Relaxed point defects in Ag3AsS4 (Pmn21)

Each is one defect in a periodic cell, named by the atoms that it adds and removes. Nearby atoms may have rearranged, and its site needn't be the most stable one. Unless it was free, the lattice is the bulk crystal's, which may come from another functional.

Bi in place of one As atom (Ag18As5BiS24, charge +3, atomic moments summing to 0.8 μB), loosely relaxed in r2SCAN:
48
Lattice="0 6.9903 -6.613 7.8169 0 -6.613 -7.8169 -6.9903 -6.613" pbc="T T T"
Ag 2.228 1.741 -16.935
As -0.102 -1.349 -16.767
S 0.04 0.753 -16.092
Ag -2.462 -2.281 -13.908
Ag 0.021 1.616 -13.779
As -3.766 1.236 -13.486
Ag 6.019 4.588 -13.504
Ag 2.097 -2.387 -13.381
As 3.87 1.338 -13.432
Ag -0.128 -6.092 -13.339
S 2.13 2.653 -12.925
S -2.016 -4.493 -12.749
S -2.071 2.427 -12.675
S -3.726 -0.744 -12.501
S 3.476 -0.573 -12.373
S 0.779 -2.569 -11.175
Bi -0.961 -0.485 -10.824
Ag 1.878 2.33 -10.46
Ag -1.66 -4.44 -10.161
Ag 5.985 2.196 -10.222
Ag 3.631 6.092 -10.218
Ag -1.808 2.387 -10.045
Ag 3.624 -0.872 -9.701
S 5.784 4.705 -9.703
S 2.028 -2.708 -9.633
S 1.708 4.701 -9.4
Ag -4.241 -1.606 -9.34
S -6.4 -2.665 -9.202
S -1.882 -2.206 -9.159
S 0.211 1.055 -9.202
S -3.666 -5.653 -9.061
S -3.722 0.955 -8.974
S 3.89 1.488 -9.028
Ag 2.276 4.843 -6.937
As 3.991 1.422 -6.802
Ag -2.554 -2.083 -6.663
Ag 0.161 0.937 -6.683
Ag 2.116 -1.755 -6.324
S -5.664 -4.883 -6.193
S 4.243 -0.627 -6.102
S -2.086 2.228 -6.111
S 2.175 2.408 -6.059
S -0.224 -1.35 -5.693
S 0.162 5.589 -5.712
Ag 2.02 1.956 -3.623
As -0.108 -1.236 -3.483
S -1.94 -2.208 -2.758
S -0.024 0.793 -2.681

Cr in place of one As atom (Ag18As5CrS24, charge +1), loosely relaxed in r2SCAN:
48
Lattice="0 6.9903 -6.613 7.8169 0 -6.613 -7.8169 -6.9903 -6.613" pbc="T T T"
Ag 1.85 2.171 -16.877
As -0.017 -1.3 -16.754
S -1.813 -2.353 -16.041
S -0.014 0.728 -15.909
Ag -2.069 -2.09 -13.558
Ag 2.003 -2.059 -13.552
Ag 5.697 4.788 -13.578
As -3.89 1.312 -13.395
As 3.903 1.263 -13.388
Ag 0.003 0.984 -13.344
Ag 0.026 -5.956 -13.225
S -2.096 -4.574 -12.756
S -2.067 2.335 -12.677
S 2.089 2.333 -12.693
S -3.892 -0.706 -12.528
S -0.018 -1.311 -12.167
Ag -1.816 -4.767 -10.257
Ag -1.755 2.102 -10.164
Ag 1.781 2.144 -10.173
Ag 6.023 2.168 -10.228
Cr -0.018 -1.364 -10.056
Ag -3.978 -1.068 -9.938
Ag 3.875 -1.061 -9.914
Ag 3.865 5.99 -9.903
S -1.791 4.599 -9.451
S -6.074 -2.415 -9.4
S 1.725 -2.36 -9.357
S -1.805 -2.329 -9.405
S 1.779 4.607 -9.432
S 0.017 0.595 -9.277
S -3.879 -5.617 -8.974
S -3.894 1.304 -8.969
S 3.899 1.319 -8.991
Ag 2.107 4.872 -6.957
Ag -2.104 -2.221 -6.903
Ag 2.211 -2.187 -6.87
As 3.914 1.322 -6.793
Ag 0.034 1.068 -6.688
S -5.684 -4.564 -6.119
S -2.118 2.349 -6.107
S 2.121 2.414 -6.1
S -3.917 -0.759 -5.922
S 3.978 -0.681 -5.911
S 0.018 -1.324 -5.734
S -0.012 5.642 -5.715
Ag 1.812 2.096 -3.632
As -0.009 -1.296 -3.531
S -0.027 0.699 -2.632

Cr in place of one As atom (Ag18As5CrS24, charge -1, atomic moments summing to 1.8 μB), loosely relaxed in r2SCAN:
48
Lattice="0 6.9903 -6.613 7.8169 0 -6.613 -7.8169 -6.9903 -6.613" pbc="T T T"
Ag 1.795 2.229 -16.865
As -0.012 -1.298 -16.749
S -1.815 -2.362 -16.057
S -0.004 0.714 -15.889
Ag -2.054 -2.128 -13.56
Ag 2.009 -2.065 -13.566
Ag 5.704 4.79 -13.575
As -3.899 1.303 -13.398
As 3.893 1.281 -13.41
Ag 0.003 0.963 -13.273
Ag 0.022 -5.932 -13.193
S -2.112 -4.591 -12.727
S -2.099 2.345 -12.684
S 2.104 2.366 -12.704
S -3.902 -0.707 -12.535
S -0.022 -1.355 -12.28
Ag -1.756 -4.757 -10.222
Ag -1.771 2.123 -10.177
Ag 1.772 2.107 -10.219
Ag 6.051 2.16 -10.223
Cr -0.024 -1.348 -10.078
Ag -3.918 -1.088 -9.922
Ag 3.825 -1.029 -9.949
Ag 3.851 5.963 -9.9
S -6.054 -2.399 -9.428
S -1.848 -2.388 -9.381
S 1.797 -2.379 -9.365
S -1.817 4.636 -9.448
S 1.776 4.585 -9.415
S 0.006 0.683 -9.226
S -3.87 -5.657 -8.982
S -3.924 1.304 -8.98
S 3.924 1.351 -8.984
Ag -2.099 -2.208 -6.919
Ag 2.186 -2.163 -6.924
Ag 2.114 4.847 -6.94
As 3.918 1.308 -6.797
Ag 0.002 1.047 -6.706
S -5.685 -4.565 -6.126
S -2.125 2.362 -6.097
S 2.119 2.385 -6.091
S -3.892 -0.727 -5.933
S 3.964 -0.691 -5.907
S 0.02 -1.328 -5.693
S -0.013 5.648 -5.716
Ag 1.842 2.108 -3.617
As -0.01 -1.302 -3.511
S -0.001 0.699 -2.605

Cr in place of one As atom (Ag18As5CrS24, atomic moments summing to 0.9 μB), relaxed in r2SCAN:
48
Lattice="0 6.9903 -6.613 7.8169 0 -6.613 -7.8169 -6.9903 -6.613" pbc="T T T"
Ag 1.825 2.199 -16.86
As -0.015 -1.292 -16.754
S -1.813 -2.354 -16.05
S -0.015 0.725 -15.897
Ag -2.078 -2.095 -13.565
Ag 2.035 -2.054 -13.572
Ag 5.691 4.79 -13.589
As -3.898 1.314 -13.395
As 3.903 1.28 -13.402
Ag 0.002 0.939 -13.304
Ag 0.023 -5.942 -13.207
S -2.108 -4.577 -12.741
S -2.085 2.339 -12.686
S 2.095 2.345 -12.708
S -3.902 -0.699 -12.531
S -0.011 -1.363 -12.235
Ag -1.793 -4.75 -10.236
Ag -1.728 2.093 -10.172
Ag 1.768 2.13 -10.19
Ag 6.03 2.166 -10.225
Cr -0.015 -1.374 -10.077
Ag -3.934 -1.066 -9.921
Ag 3.837 -1.059 -9.917
Ag 3.863 5.988 -9.902
S -1.803 4.609 -9.46
S -6.062 -2.396 -9.421
S -1.832 -2.351 -9.39
S 1.766 -2.38 -9.351
S 1.781 4.602 -9.425
S 0.024 0.614 -9.243
S -3.885 -5.626 -8.979
S -3.892 1.32 -8.984
S 3.903 1.335 -8.989
Ag -2.11 -2.227 -6.904
Ag 2.207 -2.186 -6.879
Ag 2.105 4.864 -6.949
As 3.911 1.322 -6.793
Ag 0.019 1.053 -6.707
S -5.688 -4.561 -6.117
S -2.116 2.359 -6.103
S 2.114 2.403 -6.093
S -3.898 -0.734 -5.924
S 3.973 -0.681 -5.911
S 0.017 -1.328 -5.713
S -0.02 5.647 -5.719
Ag 1.81 2.106 -3.622
As -0.01 -1.299 -3.523
S -0.023 0.697 -2.615

Mo in place of one As atom (Ag18As5MoS24, charge +1), relaxed in r2SCAN:
48
Lattice="0 6.9903 -6.613 7.8169 0 -6.613 -7.8169 -6.9903 -6.613" pbc="T T T"
Ag 1.875 2.122 -16.881
As -0.026 -1.312 -16.762
S -0.014 0.719 -15.928
Ag -2.131 -2.118 -13.603
Ag 2.063 -2.1 -13.589
Ag 5.693 4.797 -13.572
Ag 0.001 1.03 -13.386
As -3.892 1.311 -13.394
As 3.902 1.264 -13.386
Ag 0.026 -5.959 -13.217
S -2.086 -4.568 -12.756
S -2.068 2.332 -12.679
S 2.084 2.329 -12.698
S 3.888 -0.751 -12.526
S -3.892 -0.705 -12.526
S -0.018 -1.314 -12.277
Ag -1.84 -4.822 -10.274
Ag -1.799 2.133 -10.174
Ag 1.835 2.168 -10.192
Ag 6.04 2.157 -10.234
Mo -0.02 -1.361 -10.066
Ag -4.031 -1.057 -9.95
Ag 3.924 -1.026 -9.928
Ag 3.866 5.992 -9.903
S 5.989 4.625 -9.461
S -6.088 -2.435 -9.421
S -1.879 -2.377 -9.371
S -1.787 4.603 -9.439
S 1.786 4.615 -9.427
S 1.806 -2.396 -9.322
S 0.021 0.684 -9.222
S -3.903 -5.62 -8.971
S -3.886 1.287 -8.966
S 3.912 1.333 -8.989
Ag 2.108 4.881 -6.958
Ag -2.117 -2.225 -6.848
Ag 2.23 -2.191 -6.808
As 3.922 1.332 -6.793
Ag 0.035 1.098 -6.594
S -5.686 -4.57 -6.115
S -2.132 2.365 -6.103
S 2.137 2.433 -6.101
S 3.99 -0.664 -5.903
S 0.02 -1.316 -5.723
S -0.013 5.635 -5.723
Ag 1.792 2.08 -3.649
As -0.005 -1.297 -3.521
S -0.027 0.695 -2.617

Mo in place of one As atom (Ag18As5MoS24, charge -1), loosely relaxed in r2SCAN:
48
Lattice="0 6.9903 -6.613 7.8169 0 -6.613 -7.8169 -6.9903 -6.613" pbc="T T T"
Ag 2.273 2.084 -16.822
As -0.156 -1.228 -16.685
S -2.145 -1.957 -16.035
S 0.046 0.843 -16.012
Ag 2.107 -2.271 -13.465
Ag -2.264 -2.004 -13.511
Ag -0.038 0.998 -13.461
As -3.867 1.071 -13.484
As 3.927 1.228 -13.378
Ag 5.663 4.828 -13.448
Ag 0.179 -6.091 -13.333
S -1.992 -4.616 -12.983
S 2.1 2.332 -12.75
S -2.093 2.245 -12.64
S 3.865 -0.765 -12.444
S -0.035 -1.316 -12.24
S -3.87 -0.923 -11.984
Ag -1.886 -4.95 -10.504
Ag 1.933 2.488 -10.205
Ag 5.852 2.573 -10.18
Ag -2.027 2.019 -10.141
Ag 3.798 6.799 -10.073
Ag -3.947 -2.36 -9.982
Mo 0.21 -1.268 -10.046
Ag 4.213 -1.093 -9.919
S 2.052 -2.401 -9.435
S 1.945 4.938 -9.423
S 0.152 0.825 -9.29
S -1.612 4.507 -9.323
S -6.517 -2.587 -9.209
S -1.46 -2.363 -9.191
S -3.946 -4.787 -9.148
S 3.906 1.299 -9.112
S -3.834 0.827 -8.896
Ag 2.312 5.119 -6.955
Ag 2.076 -2.19 -6.912
As 3.941 1.387 -6.928
Ag -2.262 -2.354 -6.749
Ag 0.094 1.059 -6.653
S 2.149 2.511 -6.291
S -5.617 -4.694 -6.053
S -2.097 2.352 -6.118
S 3.88 -0.612 -6.027
S -0.047 -1.326 -5.707
S -0.002 5.57 -5.645
Ag 1.702 2.006 -3.856
As 0.016 -1.232 -3.506
S -0.172 0.791 -2.715

Mo in place of one As atom (Ag18As5MoS24, charge -3), loosely relaxed in r2SCAN:
48
Lattice="0 6.9903 -6.613 7.8169 0 -6.613 -7.8169 -6.9903 -6.613" pbc="T T T"
Ag 2.337 2.033 -16.772
As -0.236 -1.027 -16.631
S -2.243 -1.712 -15.984
S 0 1.011 -15.906
Ag 0.245 -5.942 -13.692
Ag 2.141 -2.26 -13.546
Ag -2.262 -2.089 -13.469
As -3.982 0.978 -13.46
Ag -0.109 0.889 -13.353
As 4.018 1.286 -13.244
Ag 5.678 4.619 -13.121
S -1.828 -4.586 -12.99
S 1.987 2.232 -12.756
S -2.206 2.081 -12.556
S 3.798 -0.808 -12.415
S -0.038 -1.423 -12.187
S 7.719 5.965 -12.171
S -4.013 -1.058 -12.053
Ag -1.913 -4.666 -10.498
Ag 5.699 2.964 -10.464
Ag 2.213 2.513 -10.252
Mo 0.241 -1.305 -10.001
Ag -2.229 2.092 -10
Ag -4.072 -2.283 -9.906
Ag 4.306 -1.057 -9.924
S 0.241 0.838 -9.452
S 2.106 -2.384 -9.425
S 2.001 4.882 -9.315
S -4.012 -4.733 -9.154
S -6.711 -2.534 -9.187
S 4.175 1.384 -9.168
S -1.602 4.457 -9.164
S -1.467 -2.306 -9.085
S -3.89 0.701 -8.791
Ag 0.574 0.105 -7.103
As 3.954 1.604 -6.924
Ag 2.359 -2.355 -6.819
Ag 2.012 4.809 -6.733
Ag -2.403 -2.49 -6.634
S 3.981 -0.564 -6.159
S 0.943 2.486 -6.187
S -1.175 2.36 -6.089
S -5.63 -4.704 -6.013
S -0.032 -1.771 -5.626
Ag 1.781 2.026 -3.91
Ag 3.839 -0.017 -3.712
As 0.072 -1.397 -3.451
S -0.198 0.662 -2.883

Mo in place of one As atom (Ag18As5MoS24, charge -2, atomic moments summing to 0.8 μB), loosely relaxed in r2SCAN:
48
Lattice="0 6.9903 -6.613 7.8169 0 -6.613 -7.8169 -6.9903 -6.613" pbc="T T T"
As -0.086 -1.275 -16.717
Ag 1.999 2.117 -16.727
S 0.004 0.753 -15.854
Ag -2.109 -2.063 -13.611
Ag 2.105 -2.104 -13.599
As -3.918 1.317 -13.359
Ag 5.662 4.568 -13.404
Ag 0.108 1.151 -13.252
As 3.999 1.164 -13.316
Ag -0.043 -5.779 -12.987
S -2.101 2.332 -12.658
S 2.256 2.423 -12.731
S -2.219 -4.44 -12.641
S -3.992 -0.728 -12.564
S 0 -1.276 -12.424
Ag -1.774 -4.739 -10.156
Mo -0.018 -1.332 -10.181
Ag 1.826 2.345 -10.232
Ag 6.106 2.163 -10.083
Ag -1.762 2.269 -10.141
Ag -4.102 -1.096 -9.992
Ag 3.906 -1.055 -9.913
Ag 3.65 6.058 -9.826
S -1.936 -2.295 -9.493
S 5.867 4.715 -9.479
S -6.151 -2.434 -9.413
S 1.789 -2.409 -9.435
S 1.606 4.732 -9.407
S 0.052 0.732 -9.333
S -1.867 4.626 -9.266
S 3.865 1.352 -8.954
S -3.926 -5.544 -8.937
S -3.773 1.184 -8.904
Ag -1.944 -2.252 -6.96
Ag 2.538 -2.092 -7.018
Ag 1.935 4.832 -6.951
As 3.89 1.359 -6.761
Ag 0.097 0.615 -6.711
S 2.018 2.334 -6.101
S -5.644 -4.532 -5.98
S 0.274 -1.8 -6.037
S -1.957 2.131 -6.001
S -3.809 -0.88 -5.897
S 4.112 -0.593 -5.809
S -0.086 5.749 -5.672
Ag 1.677 2.013 -3.661
As -0.199 -1.059 -3.616
S 0.005 0.887 -2.239

Mo in place of one As atom (Ag18As5MoS24, atomic moments summing to 0.8 μB), relaxed in r2SCAN:
48
Lattice="0 6.9903 -6.613 7.8169 0 -6.613 -7.8169 -6.9903 -6.613" pbc="T T T"
Ag 1.848 2.161 -16.861
As -0.031 -1.301 -16.759
S -0.014 0.724 -15.918
Ag -2.12 -2.125 -13.601
Ag 2.069 -2.099 -13.598
Ag 5.697 4.791 -13.581
As -3.9 1.311 -13.392
As 3.901 1.273 -13.404
Ag -0.001 0.99 -13.336
Ag 0.022 -5.949 -13.203
S -2.097 -4.574 -12.746
S -2.083 2.335 -12.682
S 2.091 2.338 -12.711
S -3.894 -0.701 -12.528
S -0.013 -1.353 -12.323
Ag -1.808 -4.788 -10.25
Ag -1.754 2.12 -10.178
Ag 1.797 2.144 -10.205
Ag 6.038 2.16 -10.223
Mo -0.016 -1.368 -10.072
Ag -3.986 -1.075 -9.935
Ag 3.889 -1.015 -9.941
Ag 3.861 5.992 -9.911
S -1.802 4.614 -9.453
S 5.979 4.628 -9.469
S -6.079 -2.41 -9.439
S -1.907 -2.39 -9.369
S 1.789 4.605 -9.422
S 1.855 -2.399 -9.34
S 0.024 0.689 -9.172
S -3.903 -5.628 -8.973
S -3.881 1.296 -8.982
S 3.907 1.349 -8.985
Ag 2.11 4.871 -6.951
Ag -2.11 -2.226 -6.865
Ag 2.214 -2.191 -6.837
As 3.92 1.327 -6.793
Ag 0.025 1.087 -6.608
S -5.691 -4.567 -6.112
S -2.134 2.368 -6.096
S 2.135 2.421 -6.088
S -3.912 -0.738 -5.925
S 3.98 -0.673 -5.912
S 0.021 -1.319 -5.706
S -0.018 5.639 -5.725
Ag 1.796 2.1 -3.629
As -0.006 -1.305 -3.514
S -0.023 0.693 -2.61

Zr in place of one As atom (Ag18As5S24Zr, charge -1), relaxed in r2SCAN:
48
Lattice="0 6.9903 -6.613 7.8169 0 -6.613 -7.8169 -6.9903 -6.613" pbc="T T T"
Ag 1.798 2.128 -16.878
As -0.032 -1.324 -16.76
S -0.016 0.681 -15.89
Ag -2.144 -2.163 -13.632
Ag 2.12 -2.111 -13.607
Ag 5.691 4.813 -13.577
As -3.903 1.29 -13.4
As 3.898 1.283 -13.401
Ag 0.034 -5.95 -13.183
Ag 0.012 1.017 -13.224
S -2.09 -4.585 -12.743
S -2.105 2.337 -12.682
S 2.103 2.373 -12.711
S -0.025 -1.387 -12.499
S -3.896 -0.716 -12.531
S 3.915 -0.711 -12.514
Ag -1.739 -4.811 -10.258
Ag 1.824 2.078 -10.261
Ag 6.1 2.134 -10.238
Ag -1.821 2.16 -10.2
Zr -0.016 -1.323 -10.092
Ag -3.984 -1.059 -9.943
Ag 3.852 -0.954 -9.925
Ag 3.84 5.965 -9.898
S -6.076 -2.426 -9.464
S 5.966 4.604 -9.51
S 1.787 4.579 -9.423
S -1.82 4.662 -9.442
S -2.005 -2.474 -9.347
S 1.965 -2.483 -9.326
S -0.003 0.876 -9.105
S -3.877 -5.671 -8.975
S -3.906 1.278 -8.969
S 3.947 1.398 -8.977
Ag 2.114 4.858 -6.959
Ag -2.123 -2.195 -6.884
Ag 2.153 -2.119 -6.877
As 3.931 1.324 -6.789
Ag 0.012 1.089 -6.565
S -5.683 -4.568 -6.129
S -2.154 2.4 -6.086
S 2.156 2.421 -6.069
S 3.966 -0.669 -5.896
S 0.002 -1.314 -5.684
S -0.013 5.632 -5.732
Ag 1.835 2.09 -3.614
As -0.002 -1.308 -3.491
S 0.014 0.692 -2.585

Zr in place of one As atom (Ag18As5S24Zr, charge +1), loosely relaxed in r2SCAN:
48
Lattice="0 6.9903 -6.613 7.8169 0 -6.613 -7.8169 -6.9903 -6.613" pbc="T T T"
Ag 2.244 1.385 -16.888
As -0.088 -1.359 -16.725
S 0.071 0.674 -15.901
Ag -2.098 -2.357 -13.719
As 4.111 1.245 -13.486
Ag 2.175 -2.159 -13.413
Ag 5.828 4.959 -13.406
As -3.772 1.242 -13.326
Ag 0.152 -6.006 -13.184
Ag 0.218 0.727 -13.243
S 2.194 2.367 -13.135
S -2.012 -4.72 -12.699
S -1.884 2.232 -12.693
S -0.073 -1.577 -12.404
S -3.652 -0.746 -12.34
Ag 1.892 2.234 -10.652
Zr -1.117 -0.739 -10.416
Ag -2.353 2.728 -10.341
Ag -1.86 -5.009 -10.219
Ag 6.129 2.163 -10.25
Ag 3.593 5.858 -10.06
Ag 3.728 -0.587 -10.03
Ag -4.24 -1.595 -9.87
S 5.83 4.676 -9.586
S 1.578 4.508 -9.355
S -2.042 -2.646 -9.333
S 1.207 -1.113 -9.295
S -6.334 -2.622 -9.218
S 0.389 0.786 -9.054
S -3.421 0.899 -9.083
S 3.91 1.679 -8.975
S -3.892 -5.852 -8.873
Ag 1.987 -2.15 -7.087
Ag 2.373 4.905 -6.972
Ag -2.025 -2.295 -6.866
As 3.961 1.334 -6.801
Ag 0.147 1.189 -6.391
S -2.043 2.441 -6.138
S -5.535 -4.634 -5.952
S 3.83 -0.715 -6.031
S 2.272 2.497 -5.993
S -3.816 -0.717 -5.928
S -0.029 -1.256 -5.65
S 0.168 5.575 -5.679
Ag 1.911 2.003 -3.611
As -0.112 -1.248 -3.463
S -2.037 -2.067 -2.72
S 0.022 0.733 -2.552

Zr in place of one As atom (Ag18As5S24Zr, charge +3), loosely relaxed in r2SCAN:
48
Lattice="0 6.9903 -6.613 7.8169 0 -6.613 -7.8169 -6.9903 -6.613" pbc="T T T"
Ag 1.722 1.699 -17.121
As -0.101 -1.417 -16.729
S -0.048 0.634 -15.85
Ag -2.144 -2.401 -13.609
Ag 5.921 4.746 -13.557
Ag 0.221 0.952 -13.354
As -3.64 1.271 -13.368
As 3.99 1.319 -13.441
Ag 0.213 -6.064 -13.251
S -1.954 -4.729 -12.748
S -1.819 2.279 -12.587
S 2.167 2.352 -12.64
S 0.272 -1.463 -12.496
S -3.459 -0.702 -12.303
S 1.087 -1.776 -10.623
Zr -1.164 -0.609 -10.561
Ag -1.741 -4.778 -10.247
Ag 3.51 -0.84 -10.239
Ag 1.806 2.309 -10.171
Ag 5.861 2.193 -10.135
Ag -1.952 2.464 -10.033
Ag 3.587 5.91 -9.976
Ag -4.278 -1.171 -9.746
S 5.816 4.649 -9.498
S -6.25 -2.647 -9.398
S -2.13 -2.426 -9.348
S -0.105 1.043 -9.155
S 1.572 4.666 -9.137
S -3.983 1.319 -9.036
S -3.707 -5.784 -8.911
S 3.796 1.288 -8.937
Ag -5.236 -2.266 -7.151
Ag -1.866 -2.35 -6.864
As 3.985 1.254 -6.754
Ag 0.12 1.176 -6.687
Ag 2.424 4.823 -6.633
S -5.464 -4.641 -6.125
S -2.07 2.367 -6.055
Ag 2.157 -2.165 -6.001
S -3.687 -0.722 -6.034
S 2.269 2.366 -5.952
S 4.148 -0.755 -5.894
S 0.132 5.571 -5.692
S -0.033 -1.157 -5.595
Ag 2.033 1.854 -3.542
As -0.147 -1.202 -3.366
S -2.074 -2.106 -2.801
S -0.055 0.836 -2.603

Zr in place of one As atom (Ag18As5S24Zr, atomic moments summing to 0.8 μB), relaxed in r2SCAN:
48
Lattice="0 6.9903 -6.613 7.8169 0 -6.613 -7.8169 -6.9903 -6.613" pbc="T T T"
Ag 1.802 2.134 -16.859
As -0.03 -1.325 -16.756
S -0.013 0.692 -15.892
Ag -2.108 -2.147 -13.644
Ag 2.107 -2.097 -13.599
Ag 5.694 4.832 -13.57
As -3.904 1.299 -13.391
As 3.893 1.287 -13.405
Ag 0.001 0.964 -13.274
Ag 0.034 -5.941 -13.166
S -2.098 -4.573 -12.737
S -2.087 2.333 -12.677
S 2.082 2.359 -12.715
S -3.872 -0.726 -12.546
S -0.015 -1.412 -12.447
Ag -1.76 -4.822 -10.267
Ag 1.862 2.115 -10.256
Ag 6.072 2.115 -10.241
Ag -1.854 2.166 -10.197
Zr -0.013 -1.325 -10.046
Ag -3.988 -1.076 -10.005
Ag 3.852 -0.933 -9.956
Ag 3.854 5.984 -9.892
S 5.972 4.597 -9.504
S -6.075 -2.423 -9.444
S 1.788 4.6 -9.409
S -1.825 4.662 -9.424
S -2.014 -2.477 -9.338
S 1.98 -2.476 -9.311
S 0.007 0.935 -9.132
S -3.888 -5.659 -8.962
S -3.906 1.259 -8.972
S 3.936 1.402 -8.96
Ag -2.093 -2.189 -6.884
Ag 2.132 -2.103 -6.87
Ag 2.111 4.869 -6.949
As 3.92 1.33 -6.765
Ag 0.004 1.086 -6.595
S -5.677 -4.563 -6.105
S -2.161 2.402 -6.086
S 2.142 2.426 -6.057
S -3.898 -0.722 -5.919
S 3.961 -0.674 -5.888
S -0.003 -1.307 -5.67
S -0.009 5.64 -5.724
Ag 1.826 2.095 -3.605
As -0.009 -1.297 -3.474
S -0.003 0.706 -2.576

Zr in place of one As atom (Ag18As5S24Zr, charge +2, atomic moments summing to 0.8 μB), loosely relaxed in r2SCAN:
48
Lattice="0 6.9903 -6.613 7.8169 0 -6.613 -7.8169 -6.9903 -6.613" pbc="T T T"
Ag 1.748 1.682 -17.121
As -0.094 -1.418 -16.732
S -0.034 0.616 -15.852
Ag -2.187 -2.33 -13.639
Ag 5.904 4.761 -13.613
As -3.672 1.272 -13.365
As 3.976 1.325 -13.429
Ag 0.175 0.952 -13.332
Ag 0.147 -6.059 -13.217
S -1.971 -4.659 -12.751
S 2.144 2.366 -12.676
S -1.864 2.295 -12.6
Ag 2.281 4.834 -12.584
S 0.259 -1.48 -12.509
S -3.504 -0.697 -12.293
S 1.063 -1.834 -10.628
Zr -1.174 -0.601 -10.557
Ag -1.713 -4.797 -10.261
Ag 3.465 -0.801 -10.192
Ag 5.919 2.157 -10.151
Ag 1.801 2.256 -10.188
Ag -1.902 2.448 -10.041
Ag 3.617 5.884 -9.917
Ag -4.248 -1.164 -9.689
S 5.842 4.62 -9.509
S -6.234 -2.639 -9.393
S -2.112 -2.438 -9.369
S 1.58 4.628 -9.162
S -0.104 0.984 -9.14
S -3.965 1.315 -9.02
S -3.706 -5.779 -8.911
S 3.834 1.326 -8.933
Ag -5.228 -2.249 -7.148
Ag -1.908 -2.308 -6.878
As 3.989 1.288 -6.746
Ag 2.406 4.844 -6.678
Ag 0.071 1.156 -6.623
S -5.49 -4.644 -6.124
S -2.102 2.402 -6.056
S -3.721 -0.704 -5.994
S 2.244 2.376 -5.968
S 4.225 -0.693 -5.853
S 0.122 5.562 -5.694
S 0.014 -1.209 -5.619
Ag 2.028 1.856 -3.558
As -0.128 -1.223 -3.408
S -2.059 -2.114 -2.851
S -0.034 0.798 -2.595

Hf in place of one As atom (Ag18As5HfS24, charge -1), relaxed in r2SCAN:
48
Lattice="0 6.9903 -6.613 7.8169 0 -6.613 -7.8169 -6.9903 -6.613" pbc="T T T"
Ag 1.787 2.137 -16.879
As -0.029 -1.324 -16.759
S -0.014 0.679 -15.882
Ag -2.138 -2.16 -13.626
Ag 2.112 -2.106 -13.61
Ag 5.691 4.812 -13.578
As -3.903 1.29 -13.4
As 3.897 1.282 -13.404
Ag 0.033 -5.944 -13.176
Ag 0.013 1.014 -13.217
S -2.094 -4.584 -12.738
S -2.104 2.337 -12.683
S 2.103 2.374 -12.713
S -0.023 -1.388 -12.468
S -3.9 -0.717 -12.534
S 3.916 -0.713 -12.521
Ag -1.728 -4.804 -10.254
Ag 1.831 2.07 -10.262
Ag 6.104 2.136 -10.241
Ag -1.831 2.159 -10.197
Hf -0.013 -1.326 -10.088
Ag -3.973 -1.058 -9.945
Ag 3.842 -0.952 -9.935
Ag 3.837 5.962 -9.893
S -6.071 -2.425 -9.464
S 5.971 4.605 -9.503
S 1.782 4.575 -9.424
S -1.826 4.663 -9.444
S -1.978 -2.46 -9.349
S 1.939 -2.469 -9.329
S -0.007 0.851 -9.129
S -3.87 -5.669 -8.976
S -3.916 1.282 -8.971
S 3.95 1.397 -8.976
Ag 2.11 4.855 -6.961
Ag -2.119 -2.199 -6.881
Ag 2.154 -2.118 -6.875
As 3.93 1.322 -6.788
Ag 0.01 1.084 -6.585
S -5.681 -4.566 -6.129
S -2.152 2.396 -6.09
S 2.151 2.416 -6.07
S 3.967 -0.671 -5.895
S 0.002 -1.312 -5.683
S -0.013 5.635 -5.732
Ag 1.841 2.088 -3.611
As -0.004 -1.308 -3.491
S 0.015 0.692 -2.584

Hf in place of one As atom (Ag18As5HfS24, charge +1), loosely relaxed in r2SCAN:
48
Lattice="0 6.9903 -6.613 7.8169 0 -6.613 -7.8169 -6.9903 -6.613" pbc="T T T"
Ag 2.305 1.354 -16.87
As -0.08 -1.358 -16.737
S 0.095 0.665 -15.904
Ag -2.135 -2.359 -13.737
As 4.137 1.224 -13.505
Ag 2.043 -2.169 -13.367
Ag 5.832 4.933 -13.41
As -3.799 1.255 -13.337
Ag 0.165 -6.011 -13.174
Ag 0.196 0.777 -13.202
S 2.203 2.358 -13.224
S -1.992 -4.715 -12.713
S -1.924 2.258 -12.703
S -3.686 -0.737 -12.391
S -0.166 -1.513 -12.346
Ag 1.85 2.217 -10.743
Hf -1.066 -0.748 -10.284
Ag -2.341 2.681 -10.333
Ag -1.843 -5.03 -10.229
Ag 6.109 2.151 -10.205
Ag 3.82 -0.533 -10.064
Ag -4.235 -1.649 -9.966
Ag 3.585 5.866 -10.039
S 5.832 4.678 -9.601
S 1.573 4.481 -9.39
S -2.02 -2.673 -9.31
S 1.217 -1.081 -9.269
S -6.319 -2.612 -9.213
S -3.344 0.825 -9.102
S 0.422 0.825 -9.022
S 3.874 1.7 -8.972
S -3.91 -5.828 -8.889
Ag 2.012 -2.139 -7.055
Ag 2.372 4.914 -7.016
Ag -2.035 -2.272 -6.854
As 3.969 1.35 -6.793
Ag 0.184 1.211 -6.356
S -2.034 2.417 -6.115
S 3.853 -0.701 -6.025
S 2.296 2.525 -5.974
S -5.554 -4.626 -5.928
S -3.867 -0.738 -5.949
S -0.031 -1.246 -5.66
S 0.172 5.565 -5.694
Ag 1.878 2.011 -3.6
As -0.111 -1.253 -3.474
S -2.03 -2.095 -2.733
S 0.014 0.711 -2.536
